Relaxed structures: Pm-3n V3Sn(111) on Fd-3m C(111)

1 cell of V3Sn(111) on 7 of C(111), with [1-10] along [2-31]; the film is strained by −4.5% and −4.5% in the plane and +6.4% along its normal. The learned potential PET-MAD placed the film on the substrate, for up to three pairs of terminations. DFT then relaxed up to 6 Å on each side of the interface, with the rest of the substrate held and the rest of the film rigid, and the same atoms of each slab alone.

The interface (98 C, 7 H, 9 Sn and 27 V atoms), relaxed in r2SCAN+rVV10:
141
Lattice="-1.2582 6.5379 0 -5.0329 -4.3586 0 0 0 43.2" pbc="T T F"
H -5.031 -1.453 7.435
H -2.515 -1.453 7.435
H -3.773 0.726 7.435
H -1.257 0.726 7.435
H -5.031 2.905 7.435
H -2.515 2.905 7.435
H -1.257 5.085 7.435
C -5.032 -1.453 8.535
C -2.516 -1.453 8.535
C -3.774 0.726 8.535
C -1.258 0.726 8.535
C -5.032 2.905 8.535
C -2.516 2.905 8.535
C -1.258 5.085 8.535
C -5.032 -2.906 9.019
C -3.774 -0.727 9.019
C -1.258 -0.727 9.019
C -5.032 1.452 9.019
C -2.516 1.452 9.019
C -3.774 3.632 9.019
C -1.258 3.632 9.019
C -5.033 -2.906 10.561
C -3.775 -0.727 10.561
C -1.258 -0.727 10.561
C -5.033 1.453 10.561
C -2.516 1.453 10.561
C -3.775 3.632 10.561
C -1.258 3.632 10.561
C -3.774 -2.18 11.073
C -5.033 0 11.073
C -2.516 0 11.073
C -3.774 2.179 11.073
C -1.258 2.179 11.073
C -2.516 4.358 11.073
C -1.258 6.537 11.073
C -3.775 -2.179 12.611
C -5.033 0 12.611
C -2.517 0 12.611
C 0 0 12.611
C -3.775 2.179 12.611
C -1.258 2.179 12.611
C -2.517 4.359 12.611
C -5.033 -1.453 13.125
C -2.517 -1.453 13.125
C -3.775 0.726 13.125
C -1.258 0.726 13.125
C -5.033 2.906 13.125
C -2.517 2.906 13.125
C -1.258 5.085 13.125
C -5.033 -1.453 14.666
C -2.517 -1.453 14.666
C -3.775 0.726 14.666
C -1.258 0.726 14.666
C -5.033 2.906 14.666
C -2.517 2.906 14.666
C -1.258 5.085 14.666
C -5.033 -2.906 15.179
C -3.775 -0.726 15.179
C -1.258 -0.726 15.179
C -5.033 1.453 15.179
C -2.517 1.453 15.179
C -3.775 3.632 15.179
C -1.258 3.632 15.179
C -5.033 -2.906 16.72
C -3.775 -0.726 16.72
C -1.258 -0.726 16.72
C -5.033 1.453 16.72
C -2.517 1.453 16.72
C -3.775 3.632 16.72
C -1.258 3.632 16.72
C -3.775 -2.179 17.234
C -5.033 0 17.234
C -2.517 0 17.234
C 0 0 17.234
C -3.775 2.179 17.234
C -1.258 2.179 17.234
C -2.517 4.359 17.234
C -3.77 -2.183 18.776
C -5.036 -0.005 18.784
C -2.517 0 18.778
C -3.768 2.175 18.778
C -1.258 2.175 18.778
C -2.512 4.357 18.783
C -1.257 6.528 18.783
C -5.032 -1.462 19.273
C -2.514 -1.452 19.273
C -3.778 0.722 19.288
C -1.254 0.721 19.287
C -5.028 2.899 19.269
C -2.513 2.906 19.289
C -1.257 5.08 19.305
C -5.035 -1.454 20.831
C -2.518 -1.451 20.831
C -5.029 2.903 20.829
C -3.781 0.731 20.862
C -1.254 0.719 20.861
C -2.51 2.916 20.862
C -1.258 5.085 20.911
C -5.024 -2.923 21.325
C -3.794 -0.722 21.325
C -2.514 1.456 21.297
C -3.764 3.647 21.325
C -1.262 -0.722 21.352
C -5.027 1.451 21.355
C -1.26 3.629 21.356
V -5.198 -1.565 22.99
V -2.532 -1.254 22.989
V -4.851 2.818 22.99
Sn -2.516 1.453 23.519
V -0.33 0.1 24.398
V -4.781 0.238 24.398
V -2.437 4.022 24.399
Sn -3.774 -2.178 25.183
V -2.197 -0.094 25.794
V -4.016 1.952 25.793
V -1.335 2.501 25.794
Sn -1.258 5.085 26.631
V -4.955 -3.215 27.395
V -4.081 -0.636 27.396
V -3.543 3.851 27.396
Sn -2.516 1.453 28.08
V -1.478 -0.941 28.876
V -5.108 1.75 28.875
V -0.963 3.547 28.876
Sn -3.775 -2.181 29.633
V -3.719 0.404 30.339
V -1.009 0.935 30.342
V -2.82 3.018 30.341
Sn -1.257 5.085 31.148
V -5.234 -1.659 31.899
V -2.593 -1.18 31.898
V -4.757 2.835 31.896
Sn -2.519 1.451 32.508
V -0.369 0.101 33.407
V -4.761 0.267 33.41
V -2.421 3.985 33.406
Sn -3.774 -2.183 34.229
V -2.249 -0.033 34.739
V -3.941 1.956 34.742
V -1.365 2.419 34.741
Sn -1.267 5.082 35.741

The slab of Fd-3m C(111) alone (98 C and 7 H atoms), relaxed in r2SCAN+rVV10:
105
Lattice="-1.2582 6.5379 0 -5.0329 -4.3586 0 0 0 28" pbc="T T F"
H -5.031 -1.453 7.021
H -2.515 -1.453 7.021
H -3.773 0.726 7.021
H -1.257 0.726 7.021
H -5.031 2.905 7.021
H -2.515 2.905 7.021
H -1.257 5.085 7.021
C -5.032 -1.453 8.121
C -2.516 -1.453 8.121
C -3.774 0.726 8.121
C -1.258 0.726 8.121
C -5.032 2.905 8.121
C -2.516 2.905 8.121
C -1.258 5.085 8.121
C -5.032 -2.906 8.605
C -3.774 -0.727 8.605
C -1.258 -0.727 8.605
C -5.032 1.452 8.605
C -2.516 1.452 8.605
C -3.774 3.632 8.605
C -1.258 3.632 8.605
C -5.033 -2.906 10.147
C -3.775 -0.727 10.147
C -1.258 -0.727 10.147
C -5.033 1.453 10.147
C -2.516 1.453 10.147
C -3.775 3.632 10.147
C -1.258 3.632 10.147
C -3.774 -2.18 10.659
C -5.033 0 10.659
C -2.516 0 10.659
C -3.774 2.179 10.659
C -1.258 2.179 10.659
C -2.516 4.358 10.659
C -1.258 6.537 10.659
C -3.775 -2.179 12.197
C -5.033 0 12.197
C -2.517 0 12.197
C 0 0 12.197
C -3.775 2.179 12.197
C -1.258 2.179 12.197
C -2.517 4.359 12.197
C -5.033 -1.453 12.71
C -2.517 -1.453 12.71
C -3.775 0.726 12.71
C -1.258 0.726 12.71
C -5.033 2.906 12.71
C -2.517 2.906 12.71
C -1.258 5.085 12.71
C -5.033 -1.453 14.252
C -2.517 -1.453 14.252
C -3.775 0.726 14.252
C -1.258 0.726 14.252
C -5.033 2.906 14.252
C -2.517 2.906 14.252
C -1.258 5.085 14.252
C -5.033 -2.906 14.765
C -3.775 -0.726 14.765
C -1.258 -0.726 14.765
C -5.033 1.453 14.765
C -2.517 1.453 14.765
C -3.775 3.632 14.765
C -1.258 3.632 14.765
C -5.033 -2.906 16.306
C -3.775 -0.726 16.306
C -1.258 -0.726 16.306
C -5.033 1.453 16.306
C -2.517 1.453 16.306
C -3.775 3.632 16.306
C -1.258 3.632 16.306
C -3.775 -2.179 16.82
C -5.033 0 16.82
C -2.517 0 16.82
C 0 0 16.82
C -3.775 2.179 16.82
C -1.258 2.179 16.82
C -2.517 4.359 16.82
C -3.773 -2.183 18.376
C -5.033 -0.003 18.377
C -2.514 -0.002 18.378
C -3.775 2.175 18.377
C -1.257 2.178 18.377
C -2.516 4.354 18.375
C -1.258 6.534 18.377
C -5.03 -1.456 18.86
C -2.515 -1.456 18.859
C -3.774 0.722 18.859
C -1.256 0.725 18.86
C -5.033 2.903 18.859
C -2.517 2.903 18.859
C -1.259 5.081 18.859
C -5.032 -1.454 20.547
C -2.517 -1.456 20.547
C -3.775 0.724 20.549
C -1.259 0.725 20.55
C -5.033 2.905 20.547
C -2.516 2.906 20.547
C -1.257 5.084 20.547
C -5.033 -2.908 20.814
C -3.774 -0.728 20.815
C -1.258 -0.729 20.814
C -5.032 1.452 20.815
C -2.517 1.453 20.814
C -3.775 3.63 20.816
C -1.258 3.631 20.815

The strained slab of Pm-3n V3Sn(111) alone (9 Sn and 27 V atoms), relaxed in r2SCAN+rVV10:
36
Lattice="-1.2582 6.5379 0 -5.0329 -4.3586 0 0 0 25.6" pbc="T T F"
V -5.152 -1.723 6.412
V -2.672 -1.208 6.412
V -4.728 2.925 6.412
Sn -2.507 1.451 6.728
V -4.767 0.149 7.741
V -0.251 0.144 7.738
V -2.506 4.056 7.736
Sn -3.763 -2.182 8.634
V -2.23 -0.073 9.135
V -3.97 1.972 9.133
V -1.32 2.458 9.134
Sn -1.251 5.084 9.958
V -4.967 -3.231 10.769
V -4.073 -0.614 10.769
V -3.512 3.838 10.771
Sn -2.506 1.452 11.441
V -1.469 -0.941 12.227
V -5.099 1.75 12.227
V -0.954 3.547 12.227
Sn -3.766 -2.181 12.985
V -3.71 0.404 13.69
V -1 0.935 13.693
V -2.811 3.018 13.692
Sn -1.248 5.085 14.499
V -5.225 -1.659 15.25
V -2.584 -1.18 15.249
V -4.748 2.835 15.247
Sn -2.51 1.451 15.859
V -0.36 0.101 16.759
V -4.752 0.267 16.761
V -2.412 3.985 16.757
Sn -3.765 -2.183 17.58
V -2.24 -0.033 18.09
V -3.932 1.956 18.093
V -1.356 2.419 18.092
Sn -1.258 5.082 19.093

The interface (98 C, 7 H, 9 Sn and 27 V atoms), relaxed in r2SCAN+rVV10:
141
Lattice="-1.2582 6.5379 0 -5.0329 -4.3586 0 0 0 40.96" pbc="T T F"
H -5.031 -1.453 6.628
H -2.515 -1.453 6.628
H -3.773 0.726 6.628
H -1.257 0.726 6.628
H -5.031 2.905 6.628
H -2.515 2.905 6.628
H -1.257 5.085 6.628
C -5.032 -1.453 7.729
C -2.516 -1.453 7.729
C -3.774 0.726 7.729
C -1.258 0.726 7.729
C -5.032 2.905 7.729
C -2.516 2.905 7.729
C -1.258 5.085 7.729
C -5.032 -2.906 8.213
C -3.774 -0.727 8.213
C -1.258 -0.727 8.213
C -5.032 1.452 8.213
C -2.516 1.452 8.213
C -3.774 3.632 8.213
C -1.258 3.632 8.213
C -5.033 -2.906 9.755
C -3.775 -0.727 9.755
C -1.258 -0.727 9.755
C -5.033 1.453 9.755
C -2.516 1.453 9.755
C -3.775 3.632 9.755
C -1.258 3.632 9.755
C -3.774 -2.18 10.267
C -5.033 0 10.267
C -2.516 0 10.267
C -3.774 2.179 10.267
C -1.258 2.179 10.267
C -2.516 4.358 10.267
C -1.258 6.537 10.267
C -3.775 -2.179 11.805
C -5.033 0 11.805
C -2.517 0 11.805
C 0 0 11.805
C -3.775 2.179 11.805
C -1.258 2.179 11.805
C -2.517 4.359 11.805
C -5.033 -1.453 12.318
C -2.517 -1.453 12.318
C -3.775 0.726 12.318
C -1.258 0.726 12.318
C -5.033 2.906 12.318
C -2.517 2.906 12.318
C -1.258 5.085 12.318
C -5.033 -1.453 13.859
C -2.517 -1.453 13.859
C -3.775 0.726 13.859
C -1.258 0.726 13.859
C -5.033 2.906 13.859
C -2.517 2.906 13.859
C -1.258 5.085 13.859
C -5.033 -2.906 14.373
C -3.775 -0.726 14.373
C -1.258 -0.726 14.373
C -5.033 1.453 14.373
C -2.517 1.453 14.373
C -3.775 3.632 14.373
C -1.258 3.632 14.373
C -5.033 -2.906 15.914
C -3.775 -0.726 15.914
C -1.258 -0.726 15.914
C -5.033 1.453 15.914
C -2.517 1.453 15.914
C -3.775 3.632 15.914
C -1.258 3.632 15.914
C -3.775 -2.179 16.428
C -5.033 0 16.428
C -2.517 0 16.428
C 0 0 16.428
C -3.775 2.179 16.428
C -1.258 2.179 16.428
C -2.517 4.359 16.428
C -5.032 -4.354 17.976
C -3.772 -2.185 17.976
C -5.031 0 17.973
C -2.52 0 17.972
C -3.777 2.182 17.976
C -1.259 2.178 17.974
C -2.515 4.361 17.974
C -5.022 -1.459 18.477
C -2.516 -1.449 18.465
C -3.772 0.727 18.467
C -1.265 0.723 18.465
C -5.033 2.904 18.496
C -2.525 2.901 18.479
C -1.256 5.098 18.48
C -5.031 -1.468 20.042
C -2.518 -1.451 20.039
C -3.773 0.726 20.04
C -1.262 0.725 20.038
C -2.53 2.913 20.044
C -1.244 5.097 20.045
C -5.034 2.909 20.116
C -1.257 3.634 20.425
C -5.059 -2.916 20.541
C -3.778 -0.729 20.544
C -1.255 -0.728 20.544
C -5.011 1.442 20.542
C -2.518 1.458 20.544
C -3.771 3.658 20.542
V -2.474 -1.47 22.276
V -3.811 0.698 22.275
V -1.265 0.774 22.277
Sn -1.258 3.634 22.461
Sn -5.032 2.905 23.38
V -4.736 -1.277 24.405
V -2.51 2.561 24.407
V -1.559 5.253 24.408
Sn -2.516 0 24.747
V -0.294 1.234 25.686
V -4.694 1.308 25.688
V -3.817 3.997 25.685
Sn -1.256 3.632 26.509
V -3.68 -1.01 27.142
V -1.051 -0.504 27.138
V -2.81 1.52 27.139
Sn -5.032 2.909 27.947
V -5.108 0.301 28.704
V -0.96 2.098 28.703
V -2.736 4.146 28.703
Sn -2.515 0.002 29.461
V -4.065 -2.047 30.135
V -3.516 2.367 30.134
V -1.223 6.223 30.136
Sn -1.258 3.633 30.981
V -2.182 -1.481 31.769
V -3.965 0.456 31.77
V -1.395 1.029 31.772
Sn -5.031 2.908 32.243
V -4.751 -1.321 33.238
V -2.544 2.599 33.238
V -1.506 5.264 33.238
Sn -2.51 -0.002 34.264
V -5.177 -2.974 34.424
V -4.891 1.352 34.419
V -3.735 3.794 34.419

The strained slab of Pm-3n V3Sn(111) alone (9 Sn and 27 V atoms), relaxed in r2SCAN+rVV10:
36
Lattice="-1.2582 6.5379 0 -5.0329 -4.3586 0 0 0 25.6" pbc="T T F"
Sn -1.258 3.629 6.598
V -2.314 -1.422 7.433
V -3.84 0.542 7.44
V -1.37 0.876 7.442
Sn -5.023 2.906 8.033
V -4.749 -1.177 8.902
V -2.411 2.522 8.908
V -1.629 5.188 8.903
Sn -2.51 -0.005 9.728
V -5.261 -3.131 10.324
V -4.715 1.357 10.325
V -3.845 3.943 10.33
Sn -1.251 3.629 11.122
V -3.709 -1.039 11.905
V -1.012 -0.527 11.906
V -2.807 1.555 11.905
Sn -5.028 2.903 12.62
V -5.104 0.295 13.377
V -0.956 2.092 13.376
V -2.732 4.14 13.376
Sn -2.51 -0.004 14.134
V -4.061 -2.053 14.809
V -3.512 2.361 14.807
V -1.219 6.218 14.809
Sn -1.253 3.627 15.655
V -2.178 -1.487 16.442
V -3.961 0.451 16.443
V -1.391 1.024 16.445
Sn -5.026 2.903 16.916
V -4.747 -1.326 17.911
V -2.54 2.593 17.911
V -1.502 5.258 17.911
Sn -2.505 -0.008 18.937
V -5.172 -2.98 19.097
V -4.887 1.346 19.092
V -3.731 3.788 19.092
